Relaxed structures from a DFT study of SiMe3Cl adsorbed on Ru(0001), with a quarter layer of O in hcp hollows (2×2)

They can include metastable forms and reference structures, such as a clean host or a free molecule. Learned potentials proposed many of the starting structures, and made any amorphous part.

A slab (C3ClH9O4Ru64Si), relaxed in r2SCAN+rVV10 with the first 32 atoms held:
82
Lattice="10.788 0 0 -5.394 9.3427 0 0 0 28" pbc="T T F"
Ru 0 1.557 5
Ru 2.697 1.557 5
Ru 5.394 1.557 5
Ru 8.091 1.557 5
Ru -1.349 3.893 5
Ru 1.349 3.893 5
Ru 4.045 3.893 5
Ru 6.743 3.893 5
Ru -2.697 6.229 5
Ru 0 6.229 5
Ru 2.697 6.229 5
Ru 5.394 6.229 5
Ru -4.045 8.564 5
Ru -1.349 8.564 5
Ru 1.349 8.564 5
Ru 4.045 8.564 5
Ru 1.349 0.779 7.126
Ru 4.045 0.779 7.126
Ru 6.743 0.779 7.126
Ru 9.44 0.779 7.126
Ru 0 3.114 7.126
Ru 2.697 3.114 7.126
Ru 5.394 3.114 7.126
Ru 8.091 3.114 7.126
Ru -1.349 5.45 7.126
Ru 1.349 5.45 7.126
Ru 4.045 5.45 7.126
Ru 6.743 5.45 7.126
Ru -2.697 7.786 7.126
Ru 0 7.786 7.126
Ru 2.697 7.786 7.126
Ru 5.394 7.786 7.126
Ru 0.007 1.553 9.213
Ru 5.401 1.553 9.215
Ru -2.69 6.225 9.215
Ru 2.704 6.225 9.214
Ru 2.702 1.527 9.273
Ru 8.096 1.528 9.274
Ru -1.321 3.903 9.274
Ru 1.323 3.906 9.268
Ru 4.074 3.904 9.269
Ru 6.718 3.907 9.267
Ru 0.004 6.202 9.276
Ru 5.399 6.199 9.269
Ru -4.017 8.576 9.273
Ru -1.369 8.577 9.274
Ru 1.374 8.574 9.276
Ru 4.021 8.58 9.268
Ru 2.697 3.116 11.265
Ru 8.09 3.115 11.266
Ru 0.007 7.782 11.314
Ru 5.393 7.785 11.265
Ru 1.433 0.73 11.364
Ru 3.964 0.747 11.355
Ru 6.836 0.74 11.359
Ru 9.366 0.736 11.364
Ru 0.001 3.2 11.364
Ru 5.394 3.204 11.361
Ru -1.268 5.389 11.359
Ru 1.278 5.395 11.35
Ru 4.131 5.401 11.361
Ru 6.665 5.406 11.361
Ru -2.71 7.872 11.355
Ru 2.71 7.875 11.35
O 0.007 1.554 12.501
O 5.403 1.557 12.489
O -2.692 6.222 12.489
O 2.701 6.227 12.494
Cl -0.209 7.911 13.846
H 1.747 4.978 14.353
H 3.287 7.671 14.359
H 0.146 4.878 15.104
C 1.15 5.294 15.209
C 2.724 8.002 15.233
H 2.591 9.084 15.17
Si 1.093 7.138 15.37
H 1.598 4.87 16.112
H 3.321 7.786 16.124
H -0.827 7.215 16.928
C 0.169 7.66 16.896
H 0.06 8.745 16.942
H 0.715 7.336 17.786

A slab (C3ClH9O4Ru64Si), relaxed in r2SCAN+rVV10 with the first 32 atoms held:
82
Lattice="10.788 0 0 -5.394 9.3427 0 0 0 28" pbc="T T F"
Ru 0 1.557 5
Ru 2.697 1.557 5
Ru 5.394 1.557 5
Ru 8.091 1.557 5
Ru -1.349 3.893 5
Ru 1.349 3.893 5
Ru 4.045 3.893 5
Ru 6.743 3.893 5
Ru -2.697 6.229 5
Ru 0 6.229 5
Ru 2.697 6.229 5
Ru 5.394 6.229 5
Ru -4.045 8.564 5
Ru -1.349 8.564 5
Ru 1.349 8.564 5
Ru 4.045 8.564 5
Ru 1.349 0.779 7.126
Ru 4.045 0.779 7.126
Ru 6.743 0.779 7.126
Ru 9.44 0.779 7.126
Ru 0 3.114 7.126
Ru 2.697 3.114 7.126
Ru 5.394 3.114 7.126
Ru 8.091 3.114 7.126
Ru -1.349 5.45 7.126
Ru 1.349 5.45 7.126
Ru 4.045 5.45 7.126
Ru 6.743 5.45 7.126
Ru -2.697 7.786 7.126
Ru 0 7.786 7.126
Ru 2.697 7.786 7.126
Ru 5.394 7.786 7.126
Ru 0.007 1.553 9.215
Ru 5.4 1.553 9.213
Ru -2.69 6.225 9.214
Ru 2.704 6.225 9.214
Ru 2.702 1.527 9.274
Ru 8.096 1.528 9.274
Ru -1.32 3.903 9.27
Ru 1.324 3.907 9.266
Ru 4.074 3.902 9.272
Ru 6.717 3.908 9.27
Ru 0.005 6.199 9.269
Ru 5.4 6.202 9.275
Ru -4.022 8.572 9.277
Ru -1.374 8.579 9.269
Ru 1.376 8.576 9.271
Ru 4.023 8.578 9.273
Ru 2.696 3.116 11.265
Ru 8.091 3.116 11.266
Ru 0 7.785 11.265
Ru 5.385 7.781 11.314
Ru 1.44 0.742 11.357
Ru 3.971 0.735 11.364
Ru 6.825 0.731 11.364
Ru 9.356 0.745 11.357
Ru 0 3.204 11.361
Ru 5.394 3.2 11.364
Ru -1.262 5.401 11.362
Ru 1.271 5.406 11.36
Ru 4.125 5.39 11.352
Ru 6.671 5.393 11.357
Ru -2.683 7.873 11.355
Ru 2.686 7.874 11.35
O 0.006 1.556 12.489
O 5.401 1.553 12.501
O -2.69 6.223 12.489
O 2.707 6.226 12.494
Cl 5.605 7.904 13.845
H 2.091 7.681 14.345
H 3.649 4.991 14.362
H 2.798 9.111 15.114
H 5.226 4.894 15.162
C 4.221 5.316 15.231
C 2.658 8.032 15.207
Si 4.284 7.162 15.368
H 3.743 4.906 16.127
H 2.061 7.846 16.106
H 6.192 7.254 16.94
C 5.198 7.701 16.894
H 5.31 8.786 16.925
H 4.645 7.391 17.785

A slab (C3ClH9O4Ru64Si), relaxed in r2SCAN+rVV10 with the first 32 atoms held:
82
Lattice="10.788 0 0 -5.394 9.3427 0 0 0 28" pbc="T T F"
Ru 0 1.557 5
Ru 2.697 1.557 5
Ru 5.394 1.557 5
Ru 8.091 1.557 5
Ru -1.349 3.893 5
Ru 1.349 3.893 5
Ru 4.045 3.893 5
Ru 6.743 3.893 5
Ru -2.697 6.229 5
Ru 0 6.229 5
Ru 2.697 6.229 5
Ru 5.394 6.229 5
Ru -4.045 8.564 5
Ru -1.349 8.564 5
Ru 1.349 8.564 5
Ru 4.045 8.564 5
Ru 1.349 0.779 7.126
Ru 4.045 0.779 7.126
Ru 6.743 0.779 7.126
Ru 9.44 0.779 7.126
Ru 0 3.114 7.126
Ru 2.697 3.114 7.126
Ru 5.394 3.114 7.126
Ru 8.091 3.114 7.126
Ru -1.349 5.45 7.126
Ru 1.349 5.45 7.126
Ru 4.045 5.45 7.126
Ru 6.743 5.45 7.126
Ru -2.697 7.786 7.126
Ru 0 7.786 7.126
Ru 2.697 7.786 7.126
Ru 5.394 7.786 7.126
Ru 0.008 1.553 9.215
Ru 5.402 1.553 9.213
Ru -2.689 6.224 9.214
Ru 2.704 6.225 9.213
Ru 2.702 1.528 9.27
Ru 8.097 1.533 9.279
Ru -1.324 3.9 9.279
Ru 1.323 3.908 9.269
Ru 4.074 3.903 9.272
Ru 6.719 3.906 9.27
Ru 0.006 6.198 9.273
Ru 5.399 6.2 9.271
Ru -4.017 8.575 9.27
Ru -1.373 8.578 9.266
Ru 1.378 8.574 9.274
Ru 4.02 8.579 9.27
Ru 2.697 3.114 11.265
Ru 8.082 3.119 11.316
Ru -0.001 7.786 11.265
Ru 5.395 7.787 11.266
Ru 1.435 0.729 11.363
Ru 3.969 0.734 11.359
Ru 6.826 0.717 11.355
Ru 9.371 0.724 11.357
Ru 0.014 3.201 11.357
Ru 5.382 3.201 11.353
Ru -1.252 5.41 11.356
Ru 1.277 5.406 11.364
Ru 4.129 5.401 11.362
Ru 6.663 5.417 11.352
Ru -2.696 7.875 11.36
Ru 2.699 7.871 11.364
O 5.408 1.545 12.485
O 0.008 1.553 12.492
O -2.679 6.224 12.485
O 2.707 6.223 12.503
Cl 8.198 3.064 13.88
H 5.907 5.783 14.193
H 4.654 3.055 14.408
H -3.356 6.178 14.993
C 6.509 5.606 15.088
H 5.445 1.737 15.272
C 5.254 2.81 15.287
Si 6.814 3.801 15.355
H 5.947 5.985 15.948
H 4.663 3.046 16.178
C 7.782 3.472 16.907
H -2.061 4.018 16.908
H 8.002 2.409 17.019
H 7.203 3.793 17.777

A slab (C3ClH9O4Ru64Si), relaxed in r2SCAN+rVV10 with the first 32 atoms held:
82
Lattice="10.788 0 0 -5.394 9.3427 0 0 0 28" pbc="T T F"
Ru 0 1.557 5
Ru 2.697 1.557 5
Ru 5.394 1.557 5
Ru 8.091 1.557 5
Ru -1.349 3.893 5
Ru 1.349 3.893 5
Ru 4.045 3.893 5
Ru 6.743 3.893 5
Ru -2.697 6.229 5
Ru 0 6.229 5
Ru 2.697 6.229 5
Ru 5.394 6.229 5
Ru -4.045 8.564 5
Ru -1.349 8.564 5
Ru 1.349 8.564 5
Ru 4.045 8.564 5
Ru 1.349 0.779 7.126
Ru 4.045 0.779 7.126
Ru 6.743 0.779 7.126
Ru 9.44 0.779 7.126
Ru 0 3.114 7.126
Ru 2.697 3.114 7.126
Ru 5.394 3.114 7.126
Ru 8.091 3.114 7.126
Ru -1.349 5.45 7.126
Ru 1.349 5.45 7.126
Ru 4.045 5.45 7.126
Ru 6.743 5.45 7.126
Ru -2.697 7.786 7.126
Ru 0 7.786 7.126
Ru 2.697 7.786 7.126
Ru 5.394 7.786 7.126
Ru 0.008 1.554 9.216
Ru 5.401 1.554 9.213
Ru -2.69 6.225 9.213
Ru 2.704 6.225 9.215
Ru 2.702 1.53 9.274
Ru 8.096 1.528 9.27
Ru -1.32 3.904 9.273
Ru 1.328 3.905 9.275
Ru 4.07 3.901 9.278
Ru 6.717 3.908 9.27
Ru 0.005 6.198 9.272
Ru 5.399 6.199 9.273
Ru -4.019 8.574 9.27
Ru -1.373 8.579 9.266
Ru 1.377 8.575 9.269
Ru 4.02 8.579 9.267
Ru 2.698 3.11 11.315
Ru 8.09 3.114 11.266
Ru 0 7.788 11.264
Ru 5.393 7.787 11.265
Ru 1.426 0.72 11.354
Ru 3.975 0.723 11.351
Ru 6.827 0.73 11.361
Ru 9.362 0.735 11.362
Ru -0.013 3.204 11.356
Ru 5.407 3.203 11.356
Ru -1.265 5.403 11.364
Ru 1.267 5.418 11.355
Ru 4.137 5.412 11.358
Ru 6.668 5.407 11.365
Ru -2.696 7.87 11.357
Ru 2.696 7.877 11.361
O 0.007 1.555 12.495
O 5.396 1.554 12.495
O -2.691 6.228 12.501
O 2.704 6.23 12.488
Cl 2.614 3.342 13.869
H -2.799 9.139 14.127
H 1.034 0.467 14.621
H 5.205 1.321 14.797
C 2.066 0.302 14.939
Si 2.891 1.885 15.42
C 4.714 1.722 15.684
H -3.335 8.972 15.803
H 5.167 2.688 15.916
H 4.903 1.047 16.524
H 0.969 2.852 16.631
C 2.03 2.711 16.844
H 2.468 3.685 17.064
H 2.117 2.089 17.74

A slab (C3ClH9O4Ru64Si), relaxed in r2SCAN+rVV10 with the first 32 atoms held:
82
Lattice="10.788 0 0 -5.394 9.3427 0 0 0 28" pbc="T T F"
Ru 0 1.557 5
Ru 2.697 1.557 5
Ru 5.394 1.557 5
Ru 8.091 1.557 5
Ru -1.349 3.893 5
Ru 1.349 3.893 5
Ru 4.045 3.893 5
Ru 6.743 3.893 5
Ru -2.697 6.229 5
Ru 0 6.229 5
Ru 2.697 6.229 5
Ru 5.394 6.229 5
Ru -4.045 8.564 5
Ru -1.349 8.564 5
Ru 1.349 8.564 5
Ru 4.045 8.564 5
Ru 1.349 0.779 7.126
Ru 4.045 0.779 7.126
Ru 6.743 0.779 7.126
Ru 9.44 0.779 7.126
Ru 0 3.114 7.126
Ru 2.697 3.114 7.126
Ru 5.394 3.114 7.126
Ru 8.091 3.114 7.126
Ru -1.349 5.45 7.126
Ru 1.349 5.45 7.126
Ru 4.045 5.45 7.126
Ru 6.743 5.45 7.126
Ru -2.697 7.786 7.126
Ru 0 7.786 7.126
Ru 2.697 7.786 7.126
Ru 5.394 7.786 7.126
Ru 0.009 1.553 9.218
Ru 5.399 1.553 9.216
Ru -2.69 6.226 9.215
Ru 2.704 6.225 9.215
Ru 2.701 1.529 9.272
Ru 8.095 1.528 9.27
Ru -1.32 3.904 9.27
Ru 1.323 3.908 9.269
Ru 4.073 3.904 9.274
Ru 6.716 3.908 9.268
Ru 0.005 6.199 9.27
Ru 5.399 6.199 9.273
Ru -4.018 8.575 9.275
Ru -1.374 8.579 9.266
Ru 1.377 8.575 9.272
Ru 4.02 8.578 9.273
Ru 2.696 3.116 11.267
Ru 8.091 3.116 11.264
Ru -0.001 7.786 11.264
Ru 5.393 7.785 11.301
Ru 1.441 0.739 11.364
Ru 3.974 0.735 11.358
Ru 6.826 0.731 11.364
Ru 9.354 0.747 11.35
Ru -0.003 3.207 11.362
Ru 5.394 3.203 11.364
Ru -1.264 5.402 11.364
Ru 1.272 5.407 11.363
Ru 4.126 5.394 11.359
Ru 6.672 5.396 11.353
Ru -2.683 7.874 11.353
Ru 2.686 7.873 11.356
O -0.003 1.557 12.491
O 5.399 1.555 12.497
O -2.695 6.227 12.496
O 2.707 6.228 12.497
H 5.11 8.42 13.241
H 6.258 7.082 13.786
C 5.419 7.724 14.061
H 4.552 7.112 14.315
Cl 2.292 0.467 14.814
H 9.894 1.433 14.854
Si -4.853 8.875 15.448
C 10.046 0.834 15.754
H 9.093 0.373 16.027
H -0.441 1.501 16.563
H -3.664 7.146 16.744
C -4.436 7.886 16.963
H 5.468 7.36 17.33
H -4.069 8.534 17.761

A slab (C3ClH9O4Ru64Si), relaxed in r2SCAN+rVV10 with the first 32 atoms held:
82
Lattice="10.788 0 0 -5.394 9.3427 0 0 0 28" pbc="T T F"
Ru 0 1.557 5
Ru 2.697 1.557 5
Ru 5.394 1.557 5
Ru 8.091 1.557 5
Ru -1.349 3.893 5
Ru 1.349 3.893 5
Ru 4.045 3.893 5
Ru 6.743 3.893 5
Ru -2.697 6.229 5
Ru 0 6.229 5
Ru 2.697 6.229 5
Ru 5.394 6.229 5
Ru -4.045 8.564 5
Ru -1.349 8.564 5
Ru 1.349 8.564 5
Ru 4.045 8.564 5
Ru 1.349 0.779 7.126
Ru 4.045 0.779 7.126
Ru 6.743 0.779 7.126
Ru 9.44 0.779 7.126
Ru 0 3.114 7.126
Ru 2.697 3.114 7.126
Ru 5.394 3.114 7.126
Ru 8.091 3.114 7.126
Ru -1.349 5.45 7.126
Ru 1.349 5.45 7.126
Ru 4.045 5.45 7.126
Ru 6.743 5.45 7.126
Ru -2.697 7.786 7.126
Ru 0 7.786 7.126
Ru 2.697 7.786 7.126
Ru 5.394 7.786 7.126
Ru 5.409 1.549 9.219
Ru 0.001 1.555 9.227
Ru -1.327 3.902 9.247
Ru -2.693 6.226 9.225
Ru 0.003 6.205 9.247
Ru 2.7 6.229 9.227
Ru 2.708 1.529 9.268
Ru 8.106 1.538 9.27
Ru 1.324 3.907 9.256
Ru 4.076 3.898 9.267
Ru 6.717 3.904 9.255
Ru 5.399 6.202 9.262
Ru -4.02 8.574 9.262
Ru -1.371 8.581 9.255
Ru 1.373 8.562 9.27
Ru 4.021 8.578 9.258
Ru 1.461 0.735 11.349
Ru 6.806 0.742 11.342
Ru 2.697 3.115 11.259
Ru 8.095 3.125 11.258
Ru -0.001 3.229 11.345
Ru -1.284 5.412 11.344
Ru 1.249 5.393 11.344
Ru 4.14 5.374 11.349
Ru 6.686 5.411 11.344
Ru -0.008 7.777 11.257
Ru 5.395 7.785 11.284
Ru -2.69 7.856 11.344
Ru 3.977 0.73 11.361
Ru 9.375 0.758 11.413
Ru 5.403 3.199 11.361
Ru 2.682 7.852 11.413
O 0.099 1.638 12.465
O 5.388 1.561 12.496
O 2.676 6.102 12.465
O -2.692 6.23 12.735
Cl 4.219 8.461 13.328
Si -2.681 6.234 14.438
H 6.734 4.182 14.595
H -0.953 4.467 14.591
H 5.718 5.627 14.603
H -0.215 6.071 14.575
H -3.754 8.458 14.584
H -1.993 8.603 14.605
C 6.657 5.205 14.973
C -1.06 5.491 14.959
C -2.835 8.007 14.968
H -0.982 5.468 16.05
H 6.599 5.157 16.064
H -2.854 8.08 16.059

A slab (C3ClH9O4Ru64Si), relaxed in r2SCAN+rVV10 with the first 32 atoms held:
82
Lattice="10.788 0 0 -5.394 9.3427 0 0 0 28" pbc="T T F"
Ru 0 1.557 5
Ru 2.697 1.557 5
Ru 5.394 1.557 5
Ru 8.091 1.557 5
Ru -1.349 3.893 5
Ru 1.349 3.893 5
Ru 4.045 3.893 5
Ru 6.743 3.893 5
Ru -2.697 6.229 5
Ru 0 6.229 5
Ru 2.697 6.229 5
Ru 5.394 6.229 5
Ru -4.045 8.564 5
Ru -1.349 8.564 5
Ru 1.349 8.564 5
Ru 4.045 8.564 5
Ru 1.349 0.779 7.126
Ru 4.045 0.779 7.126
Ru 6.743 0.779 7.126
Ru 9.44 0.779 7.126
Ru 0 3.114 7.126
Ru 2.697 3.114 7.126
Ru 5.394 3.114 7.126
Ru 8.091 3.114 7.126
Ru -1.349 5.45 7.126
Ru 1.349 5.45 7.126
Ru 4.045 5.45 7.126
Ru 6.743 5.45 7.126
Ru -2.697 7.786 7.126
Ru 0 7.786 7.126
Ru 2.697 7.786 7.126
Ru 5.394 7.786 7.126
Ru 0.004 1.55 9.229
Ru 2.693 1.533 9.237
Ru 5.4 1.546 9.24
Ru 8.1 1.542 9.24
Ru 4.061 3.915 9.239
Ru -2.698 6.23 9.216
Ru 2.706 6.235 9.217
Ru -1.33 3.902 9.288
Ru 1.333 3.906 9.278
Ru 6.742 3.916 9.26
Ru 0.007 6.209 9.284
Ru 5.407 6.2 9.273
Ru -4.011 8.569 9.272
Ru -1.363 8.558 9.262
Ru 1.361 8.561 9.252
Ru 4.03 8.58 9.267
Ru 1.419 0.72 11.345
Ru 6.779 0.748 11.303
Ru 4.01 0.792 11.323
Ru 2.756 3.086 11.263
Ru 5.349 3.149 11.29
Ru 8.058 3.086 11.293
Ru 0.003 7.827 11.277
Ru 2.696 7.842 11.336
Ru 5.398 7.788 11.27
Ru 9.364 0.731 11.382
Ru 0.012 3.211 11.365
Ru -1.267 5.41 11.372
Ru 1.271 5.414 11.372
Ru 4.119 5.442 11.352
Ru 6.66 5.419 11.357
Ru -2.701 7.88 11.362
O 0.047 1.562 12.476
O -2.693 6.23 12.49
O 2.696 6.23 12.513
O 4.04 2.349 12.845
Cl 7.783 1.739 13.319
Si 3.932 2.457 14.528
H 1.799 3.699 14.494
H 1.5 1.961 14.578
H 4.613 4.824 14.587
H 6.028 3.769 14.707
H 3.9 0.013 14.834
H 5.556 0.627 14.888
C 2.147 2.763 14.942
C 4.992 3.898 15.031
C 4.529 0.83 15.198
H 2.01 2.841 16.024
H 4.991 4.027 16.116
H 4.497 0.816 16.291

A slab (C3ClH9O4Ru64Si), relaxed in r2SCAN+rVV10 with the first 32 atoms held:
82
Lattice="10.788 0 0 -5.394 9.3427 0 0 0 28" pbc="T T F"
Ru 0 1.557 5
Ru 2.697 1.557 5
Ru 5.394 1.557 5
Ru 8.091 1.557 5
Ru -1.349 3.893 5
Ru 1.349 3.893 5
Ru 4.045 3.893 5
Ru 6.743 3.893 5
Ru -2.697 6.229 5
Ru 0 6.229 5
Ru 2.697 6.229 5
Ru 5.394 6.229 5
Ru -4.045 8.564 5
Ru -1.349 8.564 5
Ru 1.349 8.564 5
Ru 4.045 8.564 5
Ru 1.349 0.779 7.126
Ru 4.045 0.779 7.126
Ru 6.743 0.779 7.126
Ru 9.44 0.779 7.126
Ru 0 3.114 7.126
Ru 2.697 3.114 7.126
Ru 5.394 3.114 7.126
Ru 8.091 3.114 7.126
Ru -1.349 5.45 7.126
Ru 1.349 5.45 7.126
Ru 4.045 5.45 7.126
Ru 6.743 5.45 7.126
Ru -2.697 7.786 7.126
Ru 0 7.786 7.126
Ru 2.697 7.786 7.126
Ru 5.394 7.786 7.126
Ru 0.009 1.551 9.226
Ru 5.396 1.551 9.225
Ru -2.692 6.236 9.221
Ru 2.703 6.222 9.223
Ru 1.372 8.573 9.247
Ru 4.026 8.575 9.243
Ru 2.7 1.528 9.262
Ru 8.095 1.528 9.258
Ru -1.324 3.909 9.268
Ru 1.327 3.908 9.262
Ru 4.07 3.905 9.265
Ru 6.722 3.911 9.265
Ru 0.002 6.197 9.259
Ru 5.4 6.198 9.259
Ru -4.03 8.58 9.27
Ru -1.361 8.582 9.268
Ru 6.848 0.72 11.341
Ru 9.341 0.724 11.34
Ru 2.698 3.117 11.289
Ru 8.09 3.117 11.261
Ru -0.016 3.221 11.35
Ru 5.411 3.224 11.349
Ru 1.284 5.417 11.349
Ru -2.697 7.845 11.34
Ru 0.012 7.781 11.258
Ru 5.383 7.781 11.259
Ru 2.699 7.857 11.327
Ru 1.404 0.728 11.408
Ru 3.995 0.734 11.412
Ru -1.263 5.41 11.364
Ru 4.118 5.414 11.352
Ru 6.662 5.414 11.364
O -0.112 1.587 12.467
O 5.519 1.588 12.465
O -2.691 6.206 12.496
O 2.702 6.247 12.726
Cl 2.707 1.718 13.321
H 1.134 8.407 14.307
H 4.207 8.448 14.328
Si 2.695 6.487 14.408
H 0.257 6.87 14.422
H 5.121 6.932 14.425
C 1.132 7.421 14.783
C 4.233 7.457 14.793
H 1.835 4.224 14.885
H 3.601 4.242 14.877
C 2.714 4.803 15.181
H 1.008 7.572 15.859
H 4.353 7.596 15.871
H 2.718 4.877 16.272

A slab (C3ClH9O4Ru64Si), relaxed in rev-vdW-DF2 with the first 32 atoms held:
82
Lattice="10.8452 0 0 -5.4226 9.3922 0 0 0 28.1484" pbc="T T F"
Ru 0 1.565 5.027
Ru 2.711 1.565 5.027
Ru 5.423 1.565 5.027
Ru 8.134 1.565 5.027
Ru -1.356 3.914 5.027
Ru 1.356 3.914 5.027
Ru 4.066 3.914 5.027
Ru 6.779 3.914 5.027
Ru -2.711 6.262 5.027
Ru 0 6.262 5.027
Ru 2.711 6.262 5.027
Ru 5.423 6.262 5.027
Ru -4.066 8.609 5.027
Ru -1.356 8.609 5.027
Ru 1.356 8.609 5.027
Ru 4.066 8.609 5.027
Ru 1.356 0.783 7.164
Ru 4.066 0.783 7.164
Ru 6.779 0.783 7.164
Ru 9.49 0.783 7.164
Ru 0 3.131 7.164
Ru 2.711 3.131 7.164
Ru 5.423 3.131 7.164
Ru 8.134 3.131 7.164
Ru -1.356 5.479 7.164
Ru 1.356 5.479 7.164
Ru 4.066 5.479 7.164
Ru 6.779 5.479 7.164
Ru -2.711 7.827 7.164
Ru 0 7.827 7.164
Ru 2.711 7.827 7.164
Ru 5.423 7.827 7.164
Ru 2.715 1.537 9.32
Ru 8.138 1.538 9.32
Ru 0.007 1.562 9.264
Ru 5.429 1.561 9.265
Ru -1.33 3.924 9.32
Ru 1.332 3.926 9.314
Ru 4.093 3.924 9.316
Ru 6.756 3.927 9.314
Ru 0.003 6.237 9.323
Ru 5.427 6.234 9.315
Ru -2.705 6.258 9.265
Ru 2.718 6.258 9.264
Ru -4.04 8.62 9.32
Ru -1.375 8.621 9.322
Ru 1.378 8.619 9.324
Ru 4.044 8.624 9.315
Ru 2.712 3.133 11.326
Ru 8.133 3.132 11.328
Ru 5.421 7.826 11.327
Ru 1.438 0.735 11.424
Ru 6.87 0.746 11.418
Ru 9.418 0.741 11.423
Ru 3.987 0.754 11.414
Ru 0 3.214 11.422
Ru 5.421 3.219 11.42
Ru -1.277 5.418 11.418
Ru 1.288 5.425 11.408
Ru 4.151 5.431 11.42
Ru 6.702 5.436 11.42
Ru 0.007 7.823 11.378
Ru -2.726 7.911 11.414
Ru 2.724 7.913 11.409
O 0.007 1.562 12.568
O 5.431 1.565 12.556
O -2.706 6.254 12.556
O 2.716 6.259 12.562
Cl -0.236 7.968 13.913
H 1.684 5.016 14.435
H 3.26 7.717 14.469
H 0.088 4.912 15.228
C 1.102 5.332 15.311
H 2.569 9.136 15.302
C 2.695 8.045 15.352
Si 1.048 7.185 15.472
H 1.576 4.907 16.211
H 3.291 7.809 16.249
H -0.913 7.277 17
C 0.093 7.72 16.987
H -0.01 8.814 17.028
H 0.624 7.391 17.894

A slab (C3ClH9O4Ru64Si), relaxed in vdW-DF2 with the first 32 atoms held:
82
Lattice="11.1785 0 0 -5.5893 9.6809 0 0 0 29.0136" pbc="T T F"
Ru 0 1.613 5.181
Ru 2.795 1.613 5.181
Ru 5.589 1.613 5.181
Ru 8.384 1.613 5.181
Ru -1.398 4.034 5.181
Ru 1.398 4.034 5.181
Ru 4.191 4.034 5.181
Ru 6.987 4.034 5.181
Ru -2.795 6.455 5.181
Ru 0 6.455 5.181
Ru 2.795 6.455 5.181
Ru 5.589 6.455 5.181
Ru -4.191 8.874 5.181
Ru -1.398 8.874 5.181
Ru 1.398 8.874 5.181
Ru 4.191 8.874 5.181
Ru 1.398 0.807 7.384
Ru 4.191 0.807 7.384
Ru 6.987 0.807 7.384
Ru 9.782 0.807 7.384
Ru 0 3.227 7.384
Ru 2.795 3.227 7.384
Ru 5.589 3.227 7.384
Ru 8.384 3.227 7.384
Ru -1.398 5.647 7.384
Ru 1.398 5.647 7.384
Ru 4.191 5.647 7.384
Ru 6.987 5.647 7.384
Ru -2.795 8.068 7.384
Ru 0 8.068 7.384
Ru 2.795 8.068 7.384
Ru 5.589 8.068 7.384
Ru 0.006 1.61 9.54
Ru 5.595 1.61 9.542
Ru -2.789 6.451 9.542
Ru 2.801 6.451 9.541
Ru 2.799 1.579 9.609
Ru 8.388 1.58 9.61
Ru -1.367 4.047 9.61
Ru 4.223 4.047 9.606
Ru 1.368 4.05 9.602
Ru 6.958 4.05 9.602
Ru 0.003 6.426 9.616
Ru 5.593 6.42 9.606
Ru -4.16 8.888 9.609
Ru -1.421 8.888 9.614
Ru 1.423 8.886 9.617
Ru 4.163 8.892 9.603
Ru 2.794 3.229 11.666
Ru 8.382 3.228 11.668
Ru 0.005 8.064 11.718
Ru 5.587 8.067 11.666
Ru 1.493 0.752 11.78
Ru 4.097 0.769 11.77
Ru 7.093 0.761 11.774
Ru 9.696 0.758 11.779
Ru 0 3.325 11.777
Ru 5.588 3.331 11.776
Ru -1.304 5.578 11.774
Ru 1.315 5.585 11.763
Ru 4.29 5.591 11.778
Ru 6.896 5.596 11.776
Ru -2.809 8.168 11.77
Ru 2.808 8.17 11.765
O 0.007 1.61 12.912
O 5.598 1.612 12.896
O -2.788 6.447 12.897
O 2.798 6.451 12.906
Cl -0.215 8.206 14.501
H 1.637 5.209 14.892
H 3.264 7.856 14.975
H 0.087 5.078 15.741
C 1.098 5.487 15.799
C 2.757 8.161 15.891
H 2.675 9.25 15.898
Si 1.072 7.348 16.037
H 1.605 5.02 16.65
H 3.38 7.861 16.741
C 0.187 7.838 17.625
H -0.821 7.421 17.662
H 0.111 8.924 17.718
H 0.743 7.461 18.489

A slab (C3ClH9O4Ru64Si), relaxed in rev-vdW-DF2 with the first 32 atoms held:
82
Lattice="10.8452 0 0 -5.4226 9.3922 0 0 0 28.1484" pbc="T T F"
Ru 0 1.565 5.027
Ru 2.711 1.565 5.027
Ru 5.423 1.565 5.027
Ru 8.134 1.565 5.027
Ru -1.356 3.914 5.027
Ru 1.356 3.914 5.027
Ru 4.066 3.914 5.027
Ru 6.779 3.914 5.027
Ru -2.711 6.262 5.027
Ru 0 6.262 5.027
Ru 2.711 6.262 5.027
Ru 5.423 6.262 5.027
Ru -4.066 8.609 5.027
Ru -1.356 8.609 5.027
Ru 1.356 8.609 5.027
Ru 4.066 8.609 5.027
Ru 1.356 0.783 7.164
Ru 4.066 0.783 7.164
Ru 6.779 0.783 7.164
Ru 9.49 0.783 7.164
Ru 0 3.131 7.164
Ru 2.711 3.131 7.164
Ru 5.423 3.131 7.164
Ru 8.134 3.131 7.164
Ru -1.356 5.479 7.164
Ru 1.356 5.479 7.164
Ru 4.066 5.479 7.164
Ru 6.779 5.479 7.164
Ru -2.711 7.827 7.164
Ru 0 7.827 7.164
Ru 2.711 7.827 7.164
Ru 5.423 7.827 7.164
Ru 2.706 1.544 9.285
Ru 0.004 1.559 9.276
Ru 5.43 1.554 9.289
Ru 8.141 1.552 9.288
Ru -1.338 3.922 9.336
Ru 1.341 3.925 9.326
Ru 4.08 3.935 9.288
Ru 6.776 3.935 9.31
Ru 0.005 6.244 9.332
Ru 5.433 6.235 9.319
Ru -2.712 6.262 9.265
Ru 2.72 6.266 9.266
Ru -4.034 8.615 9.317
Ru -1.368 8.603 9.311
Ru 1.366 8.605 9.301
Ru 4.051 8.623 9.312
Ru 2.768 3.102 11.328
Ru 5.426 7.828 11.33
Ru 0.003 7.87 11.34
Ru 1.423 0.723 11.404
Ru 9.421 0.731 11.428
Ru 4.036 0.797 11.381
Ru 6.818 0.752 11.368
Ru 8.101 3.103 11.355
Ru 0.011 3.224 11.424
Ru 5.378 3.162 11.35
Ru -1.275 5.439 11.433
Ru 1.281 5.444 11.43
Ru 4.139 5.473 11.411
Ru 6.698 5.452 11.415
Ru -2.716 7.917 11.421
Ru 2.712 7.886 11.399
O 0.038 1.567 12.543
O -2.704 6.262 12.56
O 2.709 6.263 12.579
O 4.049 2.356 12.91
Cl 7.755 1.801 13.393
Si 3.931 2.427 14.615
H 1.767 3.651 14.608
H 1.491 1.893 14.665
H 4.596 4.814 14.725
H 6.029 3.758 14.844
H -1.497 9.353 14.864
H 5.587 0.597 14.961
C 2.134 2.705 15.038
C 4.98 3.875 15.156
C 4.544 0.783 15.257
H 2.009 2.762 16.131
H 4.96 3.976 16.253
H 4.49 0.751 16.356
